Relaxed point defects in TaRh5Ga4 (R-3m)

Each is one defect in a periodic cell, named by the atoms that it adds and removes. Nearby atoms may have rearranged, and its site needn't be the most stable one. Unless it was free, the lattice is the bulk crystal's, which may come from another functional.

One interstitial N atom (Ga24NRh30Ta6), relaxed in r2SCAN with the lattice free:
61
Lattice="4.1327 7.8458 0.4378 4.1347 -2.106 8.6662 6.2058 -1.8222 -8.8879" pbc="T T T"
Rh 6.184 -1.564 -6.192
Rh 8.292 2.227 -6.076
Ga 8.256 -0.274 -5.292
Ga 4.108 -0.353 -5.249
Ga 10.389 3.613 -5.127
Rh 8.242 -2.725 -4.48
Rh 6.185 1.04 -4.349
Rh 8.309 4.859 -4.223
Ga 6.172 -1.525 -3.558
Ga 8.294 2.359 -3.506
Ga 6.18 6.32 -3.135
Rh 8.268 -0.187 -2.683
Rh 4.122 -0.119 -2.604
Rh 6.186 3.661 -2.556
Rh 10.379 3.604 -2.53
Ga 8.194 -2.737 -1.905
Ga 10.403 1.121 -1.783
Ga 6.158 1.179 -1.742
Ga 8.256 5.23 -1.748
Ga 4.167 5.142 -1.498
Rh 10.325 -1.422 -1
Rh 8.293 2.249 -1.012
Rh 6.199 -1.305 -0.899
Rh 12.386 2.533 -0.757
Rh 4.148 2.59 -0.784
Rh 6.18 6.554 -0.472
N 8.283 4.146 -0.064
Ta 8.296 -0.042 -0.016
Ta 4.124 0.079 0.046
Ta 6.313 3.966 0.133
Ta 10.244 3.951 0.177
Ta 14.442 3.917 0.253
Rh 8.241 -2.558 0.779
Rh 2.057 1.418 0.994
Rh 6.247 1.41 0.964
Rh 10.32 1.401 0.98
Rh 4.143 5.276 1.14
Rh 8.253 5.591 1.477
Ga 10.332 -1.187 1.695
Ga 6.241 -1.154 1.763
Ga 4.171 2.727 1.86
Ga 12.391 2.715 1.887
Ga 8.284 2.636 2.08
Ga 6.117 6.691 2.23
Rh 8.281 0.09 2.643
Rh 4.138 0.208 2.703
Rh 6.191 4.032 2.793
Rh 10.325 4.075 2.88
Ga 6.229 1.497 3.581
Ga 10.35 1.5 3.555
Ga 8.21 5.471 3.937
Rh 6.211 -1.088 4.347
Rh 4.154 2.783 4.466
Rh 8.235 2.965 4.618
Ga 4.139 0.291 5.301
Ga 8.256 0.309 5.251
Ga 6.201 4.224 5.466
Rh 6.203 1.595 6.188
Rh 8.228 5.622 6.49
Ga 6.195 -0.89 6.966
Ta 6.188 1.827 8.843
